Relaxed structures from a DFT study of these cases:
- Hf on Zn's site with added H near the interface of amorphous HfO2 on amorphous InGaZn4O7
- Hf on Zn's site near the interface of amorphous HfO2 on amorphous InGaZn4O7

They can include metastable forms and reference structures, such as a clean host or a free molecule. Learned potentials proposed many of the starting structures, and made any amorphous part.

A periodic cell (Ga11HHf41In11O157Zn43, charge +1), relaxed in r2SCAN:
264
Lattice="11 0 0 0 11 0 0 0 26.5684" pbc="T T T"
O 4.428 8.615 0.075
O 2.973 6.461 0.624
O 10.967 7.132 0.577
In 1.437 2.581 0.822
O 6.788 8.979 0.878
O 9.692 9.508 0.894
Zn 0.082 10.842 1.015
Zn 7.3 7.105 1.084
O 1.869 10.011 1.167
O 6.137 5.556 1.307
Zn 2.837 8.383 1.306
Zn 5.853 1.807 1.458
O 1.311 4.528 1.472
O 5.154 10.983 1.503
In 7.965 10.526 1.606
O 10.79 1.61 1.994
Zn 4.368 5.947 1.952
Zn 3.282 0.073 2.055
Zn 10.075 7.918 2.16
O 7.721 1.458 2.323
Zn 5.513 9.15 2.414
O 2.554 1.851 2.453
O 5.271 3.294 2.54
O 8.82 4.136 2.635
Zn 6.847 4.347 2.676
Ga 9.229 2.378 2.755
O 8.344 7.258 2.769
O 4.201 7.825 2.762
Zn 1.411 5.201 3.229
O 3.38 5.465 3.645
O 0.01 6.474 3.648
O 6.962 9.954 3.554
Zn 0.907 1.833 3.677
In 3.648 3.203 3.738
O 10.159 9.187 3.873
O 3.86 10.549 3.936
In 8.931 5.706 4.09
Zn 5.662 0.172 4.364
O 1.641 3.527 4.441
Ga 3.631 7.169 4.441
O 9.86 1.873 4.497
O 2.095 8.32 4.524
Zn 8.094 8.7 4.471
O 6.995 4.834 4.604
Ga 0.292 7.957 4.702
Zn 9.989 10.939 4.716
O 1.129 0.258 5.004
O 4.954 2.015 4.984
Ga 2.618 10.03 5.118
Zn 6.314 3.288 5.434
O 8.112 7.178 5.637
O 4.931 7.367 5.704
O 9.879 4.918 5.836
Zn 0.848 4.668 5.888
Zn 6.394 6.099 6.045
O 8.68 10.334 6.042
Zn 9.415 3.015 6.098
O 5.848 10.787 6.378
Ga 1.034 1.331 6.547
O 2.123 6.043 6.473
O 10.865 7.915 6.482
Zn 4.585 1.293 6.741
O 7.635 2.363 6.75
O 5.227 4.426 6.8
Zn 5.181 8.944 6.818
O 3.146 9.412 6.819
O 0.324 2.973 6.89
Ga 7.52 0.44 6.955
O 2.73 1.064 7.201
Zn 3.494 4.97 7.207
In 9.301 6.531 7.27
Zn 10.003 9.535 7.3
O 10.786 0.353 7.522
Zn 1.661 7.632 7.471
O 7.494 5.52 7.918
Ga 2.511 10.418 8.33
In 6.45 3.654 8.418
O 5.068 2.006 8.513
O 6.078 8.338 8.479
Zn 0.536 3.908 8.643
O 1.186 9.105 8.634
O 2.494 4.16 8.737
O 10.584 5.602 8.673
O 9.167 8.384 8.713
O 7.463 0.233 8.782
Zn 3.152 2.326 9.112
Ga 10.952 0.978 9.246
O 1.785 0.828 9.521
O 3.969 10.3 9.539
Zn 5.548 0.51 9.649
In 6.714 6.54 9.585
O 10.562 2.657 9.77
Zn 4.529 8.442 9.764
O 5.393 4.974 9.899
O 3.047 7.173 9.922
In 7.552 9.384 9.91
In 10.711 8.924 10.185
O 9.886 10.935 10.287
O 7.305 3.103 10.421
Ga 10.179 5.821 10.42
Zn 8.105 1.307 10.514
In 3.343 5.112 10.51
O 3.814 2.963 10.901
O 8.364 6.109 10.881
O 6.074 8.02 11.026
O 0.362 7.072 11.055
O 6.68 0.002 11.191
In 2.769 0.134 11.39
Zn 5.622 3.466 11.4
O 8.905 8.896 11.519
O 1.302 9.547 11.569
Zn 10.717 2.59 11.718
Zn 8.345 4.243 11.669
O 10.325 4.503 11.7
Hf 2.191 7.751 11.738
O 2.071 4.64 12.244
O 3.879 9.104 12.231
O 9.055 1.587 12.324
Zn 2.555 2.635 12.323
Zn 9.482 10.642 12.25
O 3.902 6.492 12.361
Zn 8.372 7.356 12.556
Ga 5.206 7.744 12.73
H 4.029 9.875 12.843
O 0.848 1.846 13.096
Zn 0.427 5.426 13.1
Zn 6.386 10.932 13.118
O 5.262 3.927 13.25
O 6.692 6.969 13.528
O 4.53 0.361 13.605
O 8.296 4.156 13.62
Zn 3.546 4.979 13.636
O 1.539 7.29 13.596
O 9.727 6.649 13.839
O 10.28 10.005 13.877
Zn 1.003 10.999 13.93
Ga 8.478 2.339 13.971
O 6.781 1.7 14.052
Zn 6.552 5.02 14.113
O 3.077 2.87 14.27
Zn 10.844 8.17 14.298
O 7.261 9.614 14.305
O 0.01 4.306 14.737
O 4.647 8.267 14.66
Hf 4.977 2.191 14.755
O 2.22 9.803 14.923
Hf 1.236 2.746 15.051
Zn 4.202 10.233 15.165
O 9.482 1.518 15.272
Hf 2.627 7.699 15.349
Hf 9.359 5.3 15.399
O 3.119 5.731 15.418
Hf 8.842 10.309 15.43
Hf 6.631 7.851 15.573
O 7.364 5.897 15.71
O 1.073 0.956 15.768
O 5.205 3.805 16.049
O 0.738 7.723 16.079
O 8.581 8.327 16.136
O 4.815 0.82 16.282
O 8.325 3.752 16.26
O 7.681 0.422 16.643
O 10.453 9.903 16.57
O 2.006 3.368 16.817
O 5.405 6.58 17.002
O 5.926 9.14 16.997
Hf 1.459 10.32 16.965
O 3.039 8.815 17.083
Hf 3.509 4.715 17.171
O 9.878 6.006 17.194
Hf 8.869 2.068 17.273
Hf 6.708 4.684 17.431
Hf 10.28 7.995 17.509
Hf 5.968 0.099 17.788
O 10.351 3.484 18.115
O 2.116 0.718 18.18
Hf 4.542 7.931 18.201
O 10.286 0.96 18.302
O 7.346 2.854 18.364
O 3.057 6.297 18.363
Hf 1.03 2.314 18.541
O 4.985 4.285 18.54
O 0.574 9.312 18.627
O 7.746 5.827 18.779
O 8.9 8.668 18.931
O 4.794 9.892 19.004
O 7.57 0.296 19.11
O 2.398 3.833 19.235
Hf 9.647 5.122 19.221
O 5.191 1.509 19.284
O 0.324 6.801 19.298
Hf 9.419 10.623 19.633
O 5.7 7.432 19.835
Hf 4.26 3.235 20.125
Hf 1.888 5.672 20.137
Hf 7.742 7.688 20.287
Hf 7.284 2.017 20.403
O 8.73 3.659 20.423
Hf 1.163 8.795 20.441
O 0.724 1.994 20.518
Hf 4.432 10.982 20.613
O 2.796 7.562 20.691
O 2.477 10.315 20.666
O 0.028 4.668 20.757
O 9.08 1.16 20.878
O 9.051 6.407 20.954
O 5.962 3.459 21.131
O 10.949 10.349 21.066
O 3.417 1.681 21.241
O 3.612 4.978 21.243
O 8.425 9.524 21.302
O 6.236 0.527 21.479
Hf 10.129 2.77 21.577
Hf 4.762 7.372 21.69
Hf 1.652 0.746 21.909
O 4.803 9.435 21.903
O 0.023 7.967 22.077
O 6.797 7.964 22.148
O 1.452 5.91 22.344
Hf 10.248 5.914 22.524
O 7.861 2.529 22.677
O 5.796 5.894 22.666
Hf 6.699 10.014 22.711
O 1.727 3.154 22.885
Hf 9.994 9.873 22.899
O 10.872 1.147 22.956
Hf 6.577 4.075 23.013
O 1.592 9.721 23.087
O 10.346 3.953 23.232
Hf 2.938 4.589 23.156
O 3.646 7.368 23.39
O 8.324 5.48 23.464
Hf 1.61 7.691 23.485
O 4.651 3.471 23.632
O 8.36 10.882 23.574
O 8.919 8.248 23.779
O 2.38 0.96 23.858
Hf 7.167 7.078 24.102
O 5.771 0.596 24.244
Hf 0.556 2.449 24.503
O 0 6.718 24.506
O 6.151 8.898 24.49
Hf 7.789 1.497 24.655
O 2.486 5.688 24.817
O 10.777 9.73 24.837
Hf 4.093 1.873 24.863
Zn 9.173 4.133 24.933
O 7.219 3.571 24.997
O 9.574 2.1 25.119
Hf 1.865 10.409 25.137
O 5.657 6.099 25.25
O 2.139 8.363 25.329
O 2.428 2.956 25.546
Hf 3.969 7.131 25.454
Hf 9.874 8.113 25.671
O 3.716 0.035 25.783
O 0.024 4.102 25.768
O 8.216 7.01 25.923
Hf 5.612 10.193 26.03
O 0.827 0.942 26.068
O 7.327 0.388 26.317
Zn 5.93 4.386 26.273
O 5.127 2.602 26.384
Hf 1.113 5.683 26.381

A periodic cell (Ga11HHf41In11O157Zn43, charge +3), relaxed in r2SCAN:
264
Lattice="11 0 0 0 11 0 0 0 26.5684" pbc="T T T"
O 4.444 8.638 0.035
O 2.998 6.478 0.59
O 10.978 7.155 0.584
In 1.483 2.589 0.852
O 6.802 9.001 0.874
O 9.718 9.524 0.919
Zn 0.107 10.863 1.02
Zn 7.328 7.132 1.097
O 1.894 10.044 1.169
O 6.161 5.576 1.31
Zn 2.857 8.412 1.263
O 5.18 0.007 1.503
Zn 5.871 1.834 1.465
O 1.341 4.548 1.478
In 7.981 10.553 1.589
Zn 4.38 5.971 1.931
O 10.836 1.623 2.011
Zn 3.311 0.084 2.076
Zn 10.137 7.942 2.202
O 7.755 1.481 2.305
Zn 5.543 9.188 2.42
O 2.587 1.864 2.487
O 5.321 3.293 2.597
O 8.859 4.148 2.652
Zn 6.886 4.368 2.676
O 4.22 7.859 2.721
Ga 9.266 2.387 2.754
O 8.388 7.267 2.79
Zn 1.442 5.215 3.241
O 7.011 9.967 3.571
Zn 0.939 1.846 3.718
O 3.411 5.499 3.651
O 0.054 6.482 3.713
In 3.675 3.223 3.76
O 10.225 9.161 3.942
O 3.899 10.536 3.945
In 8.975 5.701 4.112
Zn 5.693 0.172 4.391
Ga 3.689 7.221 4.401
Zn 8.131 8.662 4.434
O 9.898 1.871 4.499
O 1.669 3.549 4.461
O 7.029 4.825 4.619
O 2.148 8.319 4.622
Zn 10.053 10.936 4.706
Ga 0.352 7.936 4.81
O 4.935 2.016 5.047
O 1.204 0.299 5.089
Ga 2.671 10.04 5.161
Zn 6.308 3.29 5.439
O 8.127 7.176 5.672
O 4.962 7.409 5.684
Zn 0.857 4.626 5.916
O 9.894 4.913 5.876
Zn 6.394 6.12 5.993
Zn 9.444 3.007 6.097
O 8.82 10.404 6.113
O 5.923 10.793 6.395
O 10.909 7.888 6.59
Ga 1.085 1.316 6.652
O 2.082 5.91 6.704
Zn 4.563 1.216 6.775
O 7.672 2.367 6.766
Zn 5.215 8.953 6.844
O 0.323 2.94 6.945
O 5.307 4.483 6.852
O 3.281 9.622 6.868
Ga 7.582 0.448 6.964
Zn 3.552 4.906 7.268
In 9.319 6.52 7.304
Zn 10.057 9.535 7.363
O 2.742 1.167 7.45
O 0.061 0.221 7.741
Zn 1.482 7.326 7.866
O 7.601 5.442 8.037
In 6.561 3.586 8.401
Ga 2.547 10.376 8.447
O 5.157 2.008 8.5
O 6.094 8.243 8.481
Zn 0.631 3.905 8.678
O 10.759 5.675 8.695
O 7.559 0.177 8.788
O 9.219 8.38 8.766
O 1.308 8.999 8.838
O 2.616 4.053 8.894
Zn 3.233 2.222 9.193
Ga 0.163 0.921 9.447
Zn 5.695 0.514 9.575
In 6.698 6.428 9.627
O 4.129 10.29 9.553
O 10.735 2.624 9.818
Zn 4.547 8.394 9.791
O 1.957 0.669 9.873
O 3.02 7.14 9.878
In 7.549 9.3 9.891
O 5.396 4.792 10.016
In 10.719 8.989 10.285
O 7.354 3.006 10.43
Ga 10.214 5.836 10.429
O 9.935 10.974 10.408
Zn 8.203 1.236 10.522
In 3.408 5.185 10.514
O 8.395 6.055 10.882
O 6.11 7.928 11.014
O 3.971 2.099 11.09
O 0.345 7.129 11.077
O 6.717 10.954 11.192
Zn 5.617 3.205 11.399
O 8.885 8.876 11.539
In 3.32 10.983 11.5
Zn 8.389 4.178 11.639
O 10.385 4.49 11.687
Hf 2.197 7.757 11.742
Zn 10.714 2.555 11.774
O 1.375 9.645 11.781
O 3.866 9.011 12.05
O 2.172 4.525 12.095
Zn 2.588 2.639 12.331
Zn 9.318 10.605 12.343
O 9.069 1.565 12.427
O 3.876 6.47 12.369
Zn 8.355 7.307 12.535
Ga 5.182 7.767 12.705
O 0.994 1.661 12.937
Zn 0.499 5.344 13.092
Zn 6.343 10.953 13.109
O 5.2 3.889 13.189
O 4.387 0.454 13.396
H 3.013 9.369 13.448
O 6.67 6.961 13.496
O 8.252 4.114 13.569
Zn 3.507 4.944 13.632
O 1.502 7.104 13.569
Zn 0.991 10.745 13.609
O 9.681 6.574 13.827
O 10.227 9.905 13.914
O 6.729 1.704 14.037
Zn 6.53 5.02 13.999
Ga 8.455 2.322 14.077
O 2.958 2.857 14.289
Zn 10.801 8.059 14.273
O 2.477 9.519 14.264
O 7.218 9.643 14.291
O 10.992 4.145 14.61
O 4.67 8.234 14.619
Hf 4.903 2.256 14.717
Hf 1.086 2.467 15.022
Zn 4.291 10.207 15.065
O 9.691 1.596 15.298
Hf 9.339 5.18 15.313
Hf 2.634 7.626 15.334
O 3.06 5.675 15.391
O 1.303 0.54 15.498
Hf 6.633 7.825 15.542
Hf 8.846 10.259 15.458
O 7.347 5.853 15.645
O 5.093 3.802 16.024
O 0.771 7.942 16.041
O 4.795 0.778 16.146
O 8.574 8.319 16.099
O 8.232 3.655 16.166
O 7.652 0.516 16.496
O 1.854 3.224 16.738
O 10.36 9.944 16.74
O 3.064 9.004 16.87
O 9.866 5.999 17.041
O 5.438 6.67 16.95
O 5.939 9.188 16.958
Hf 1.399 10.312 17.098
Hf 3.362 4.652 17.156
Hf 8.81 2.06 17.322
Hf 6.66 4.734 17.375
Hf 10.263 7.951 17.523
Hf 5.95 0.142 17.706
O 10.277 3.515 18.097
Hf 4.527 7.994 18.139
O 2.034 0.77 18.191
O 2.998 6.396 18.173
O 10.311 1.003 18.306
O 7.328 2.982 18.367
O 4.914 4.371 18.47
Hf 0.947 2.379 18.573
O 7.73 5.885 18.698
O 0.618 9.219 18.715
O 8.887 8.691 18.894
O 4.75 9.969 18.937
O 7.623 0.444 18.95
O 2.358 3.94 19.107
O 0.205 6.672 19.135
O 5.186 1.572 19.207
Hf 9.601 5.147 19.184
Hf 9.398 10.645 19.629
O 5.656 7.496 19.773
Hf 4.252 3.323 20.086
Hf 1.807 5.734 20.096
Hf 7.713 7.731 20.251
Hf 7.267 2.096 20.369
O 8.693 3.723 20.438
O 0.691 2.099 20.548
Hf 4.438 0.077 20.562
O 2.771 7.597 20.608
Hf 1.219 8.95 20.573
O 2.482 10.462 20.685
O 9.045 1.212 20.84
O 10.987 4.717 20.76
O 9.014 6.455 20.92
O 5.936 3.524 21.1
O 10.912 10.451 21.07
O 3.421 1.79 21.186
O 3.538 4.989 21.186
O 8.38 9.579 21.236
O 6.243 0.583 21.413
Hf 10.06 2.818 21.611
Hf 4.742 7.442 21.659
O 4.796 9.505 21.841
Hf 1.656 0.894 21.934
O 0.001 8.004 22.06
O 6.777 8.012 22.115
O 1.429 5.955 22.309
Hf 10.209 5.961 22.497
O 5.75 5.941 22.608
O 7.852 2.592 22.652
Hf 6.687 10.065 22.672
O 1.711 3.154 22.894
Hf 10 9.929 22.919
O 10.862 1.201 22.983
Hf 6.556 4.141 22.997
O 1.558 9.734 23.03
Hf 2.909 4.619 23.119
O 10.325 4.014 23.246
O 3.618 7.425 23.348
O 8.288 5.538 23.424
Hf 1.573 7.704 23.502
O 8.35 10.942 23.53
O 4.628 3.527 23.623
O 2.434 0.97 23.842
O 8.907 8.314 23.776
Hf 7.162 7.14 24.089
O 5.764 0.656 24.222
Hf 0.521 2.503 24.545
O 10.971 6.753 24.504
O 6.141 8.955 24.451
Hf 7.771 1.54 24.644
O 2.455 5.737 24.774
O 10.787 9.762 24.836
Hf 4.102 1.926 24.874
Zn 9.15 4.191 24.939
O 7.21 3.619 24.972
O 9.551 2.145 25.131
Hf 1.883 10.45 25.123
O 5.662 6.132 25.213
O 2.145 8.409 25.32
Hf 3.97 7.16 25.415
O 2.414 2.994 25.556
Hf 9.873 8.145 25.684
O 3.724 0.085 25.797
O 10.996 4.151 25.779
O 8.213 7.044 25.91
Hf 5.613 10.226 26.02
O 0.834 0.971 26.06
O 7.336 0.406 26.292
Zn 5.945 4.432 26.267
O 5.138 2.647 26.399
Hf 1.12 5.7 26.39

A periodic cell (Ga11HHf41In11O157Zn43, charge +3), relaxed in r2SCAN:
264
Lattice="11 0 0 0 11 0 0 0 26.5684" pbc="T T T"
O 4.419 8.62 0.087
O 2.967 6.486 0.631
O 10.961 7.129 0.555
In 1.502 2.54 0.834
O 6.804 8.998 0.877
O 9.731 9.514 0.879
Zn 0.164 10.812 1.035
Zn 7.318 7.125 1.082
O 6.163 5.559 1.306
Zn 2.852 8.397 1.328
Zn 5.892 1.817 1.435
O 5.168 0.001 1.507
O 1.339 4.5 1.479
O 1.862 9.982 1.483
In 8.006 10.553 1.549
Zn 4.4 5.997 1.933
O 10.868 1.604 2.004
Zn 3.327 0.071 2.15
Zn 10.161 7.95 2.161
O 7.794 1.476 2.28
Zn 5.566 9.206 2.433
O 2.62 1.873 2.49
O 5.389 3.248 2.627
O 8.888 4.146 2.644
Ga 9.301 2.385 2.726
Zn 6.918 4.37 2.661
O 8.414 7.273 2.764
O 4.29 7.845 2.775
Zn 1.487 5.207 3.223
O 7.053 9.993 3.568
Zn 0.974 1.852 3.702
O 3.451 5.497 3.671
O 0.099 6.494 3.669
In 3.715 3.224 3.751
O 10.249 9.177 3.924
O 3.972 10.535 4.001
In 9.016 5.714 4.079
Zn 5.754 0.196 4.408
Ga 3.753 7.21 4.446
Zn 8.164 8.654 4.372
O 9.935 1.886 4.484
O 1.711 3.547 4.474
O 7.061 4.872 4.607
O 2.209 8.316 4.644
Ga 0.405 7.952 4.749
Zn 10.075 10.952 4.675
O 1.254 0.31 5.087
O 4.978 2.023 5.059
Ga 2.712 10.043 5.175
Zn 6.329 3.331 5.399
O 8.19 7.21 5.648
O 9.95 4.94 5.842
O 5.001 7.416 5.771
Zn 0.912 4.65 5.912
Zn 6.463 6.138 6.021
Zn 9.488 3.04 6.059
O 8.879 10.475 6.14
O 5.974 10.819 6.435
O 10.995 7.902 6.541
Ga 1.14 1.361 6.624
O 7.703 2.45 6.731
O 2.131 5.944 6.702
Zn 4.617 1.265 6.795
O 5.309 4.476 6.836
Ga 7.633 0.551 6.925
O 0.356 2.968 6.943
Zn 5.244 8.996 6.875
O 3.296 9.615 6.899
Zn 3.57 4.911 7.287
In 9.389 6.537 7.259
Zn 10.2 9.564 7.275
O 2.786 1.198 7.455
O 0.142 0.247 7.716
Zn 1.617 7.438 7.783
O 7.57 5.545 7.967
In 6.558 3.657 8.394
Ga 2.553 10.442 8.445
O 5.183 2.051 8.525
O 6.151 8.374 8.63
Zn 0.607 3.904 8.696
O 10.685 5.63 8.705
O 9.351 8.393 8.669
O 7.594 0.375 8.768
O 1.343 9.041 8.826
O 2.599 4.077 8.906
Zn 3.244 2.253 9.201
Ga 0.133 0.936 9.425
Zn 5.674 0.555 9.624
In 6.731 6.53 9.601
In 7.822 9.475 9.627
O 4.104 10.357 9.574
O 10.654 2.621 9.812
O 1.92 0.713 9.883
O 3.024 7.186 9.893
Zn 4.488 8.478 9.876
O 5.394 4.938 10.001
In 10.796 8.983 10.291
O 9.896 10.915 10.312
O 7.309 3.088 10.43
Ga 10.187 5.864 10.434
Zn 8.188 1.341 10.507
In 3.375 5.23 10.519
O 8.355 6.109 10.882
O 3.978 2.139 11.073
O 0.365 7.124 11.077
O 6.718 10.813 11.146
O 6.087 8.015 11.205
H 6.346 8.96 11.316
Zn 5.582 3.288 11.401
O 8.848 8.847 11.437
In 3.199 10.982 11.541
Zn 8.344 4.247 11.662
O 10.338 4.517 11.691
Zn 10.716 2.589 11.775
Hf 2.2 7.801 11.813
O 1.356 9.682 11.843
O 3.871 9.019 12.001
O 2.128 4.555 12.098
O 9.039 1.565 12.339
Zn 2.585 2.672 12.293
Zn 9.275 10.584 12.271
O 3.835 6.473 12.392
Zn 8.291 7.362 12.578
O 1.001 1.687 12.916
Ga 5.046 7.776 12.888
Zn 0.433 5.42 13.095
Zn 6.265 10.928 13.085
O 5.173 3.924 13.186
O 4.306 0.461 13.337
O 8.203 4.113 13.58
O 6.592 6.961 13.553
O 1.474 7.175 13.592
Zn 3.479 4.961 13.659
Zn 0.932 10.788 13.728
O 9.629 6.599 13.827
O 10.148 9.909 13.845
O 6.654 1.686 13.928
Ga 8.377 2.304 13.987
Zn 6.483 5.015 14.059
O 7.164 9.617 14.231
O 2.996 2.889 14.256
Zn 10.758 8.096 14.309
O 10.932 4.196 14.608
Hf 4.893 2.246 14.736
O 4.547 8.287 14.668
O 2.134 9.659 14.849
Zn 4.029 10.249 14.894
Hf 1.144 2.622 14.99
O 9.442 1.484 15.238
Hf 9.29 5.212 15.358
O 3.041 5.679 15.413
Hf 2.531 7.646 15.439
Hf 8.759 10.27 15.408
O 1.033 0.798 15.581
Hf 6.561 7.806 15.601
O 7.306 5.848 15.687
O 5.118 3.776 16.015
O 4.728 0.718 16.091
O 0.638 7.673 16.069
O 8.482 8.308 16.105
O 8.224 3.669 16.187
O 7.553 0.445 16.526
O 10.358 9.857 16.56
O 1.869 3.285 16.741
Hf 1.365 10.287 16.924
O 5.353 6.603 16.967
O 5.88 9.126 17.006
O 9.785 5.963 17.128
O 2.942 8.804 17.103
Hf 3.373 4.656 17.177
Hf 8.761 2.022 17.276
Hf 6.643 4.694 17.414
Hf 10.19 7.947 17.518
Hf 5.869 0.095 17.705
O 2.007 0.72 18.087
O 10.251 3.463 18.088
O 10.232 0.939 18.25
Hf 4.482 7.942 18.196
O 2.963 6.291 18.282
O 7.285 2.91 18.354
Hf 0.927 2.308 18.519
O 4.905 4.297 18.487
O 0.49 9.281 18.624
O 7.682 5.833 18.746
O 8.805 8.671 18.893
O 7.543 0.366 18.98
O 4.729 9.906 18.969
O 2.333 3.853 19.136
O 5.122 1.516 19.207
Hf 9.579 5.111 19.197
O 0.208 6.732 19.204
Hf 9.355 10.614 19.603
O 5.637 7.431 19.814
Hf 4.202 3.258 20.096
Hf 1.806 5.683 20.096
Hf 7.678 7.693 20.276
Hf 7.23 2.035 20.362
O 8.663 3.672 20.419
Hf 1.138 8.856 20.442
O 0.655 2.023 20.499
Hf 4.386 0.011 20.572
O 2.746 7.571 20.612
O 2.424 10.375 20.602
O 10.967 4.671 20.745
O 9.017 1.165 20.834
O 8.991 6.415 20.931
O 10.887 10.383 21.04
O 5.901 3.462 21.102
O 3.364 1.716 21.183
O 3.526 4.964 21.194
O 8.359 9.536 21.258
O 6.195 0.537 21.424
Hf 10.048 2.776 21.58
Hf 4.705 7.398 21.674
Hf 1.606 0.792 21.875
O 4.737 9.462 21.875
O 10.976 7.984 22.042
O 6.733 7.988 22.136
O 1.401 5.933 22.315
Hf 10.194 5.924 22.498
O 5.735 5.903 22.63
O 7.827 2.543 22.651
Hf 6.629 10.036 22.696
O 1.679 3.178 22.893
Hf 9.931 9.882 22.865
O 10.841 1.161 22.955
Hf 6.53 4.092 22.984
O 1.585 9.727 22.996
Hf 2.894 4.616 23.136
O 10.291 3.968 23.225
O 8.266 5.497 23.439
O 3.58 7.352 23.356
Hf 1.545 7.7 23.471
O 8.307 10.895 23.54
O 4.605 3.49 23.62
O 2.418 0.976 23.782
O 8.868 8.267 23.761
Hf 7.124 7.096 24.091
O 5.728 0.617 24.228
Hf 0.506 2.481 24.512
O 10.957 6.73 24.481
O 6.087 8.914 24.477
Hf 7.758 1.515 24.631
O 2.445 5.703 24.819
O 10.775 9.708 24.765
Hf 4.077 1.892 24.861
Zn 9.124 4.16 24.925
O 7.175 3.581 24.969
Hf 1.851 10.441 25.005
O 9.537 2.11 25.119
O 5.617 6.119 25.238
O 2.14 8.421 25.293
Hf 3.93 7.16 25.437
O 2.386 2.957 25.539
Hf 9.857 8.115 25.648
O 3.667 0.043 25.784
O 10.973 4.123 25.762
O 8.194 7.018 25.904
O 0.836 0.908 26.046
Hf 5.572 10.204 26.033
O 7.29 0.409 26.294
Zn 5.907 4.41 26.256
O 5.086 2.633 26.404
Hf 1.098 5.658 26.398
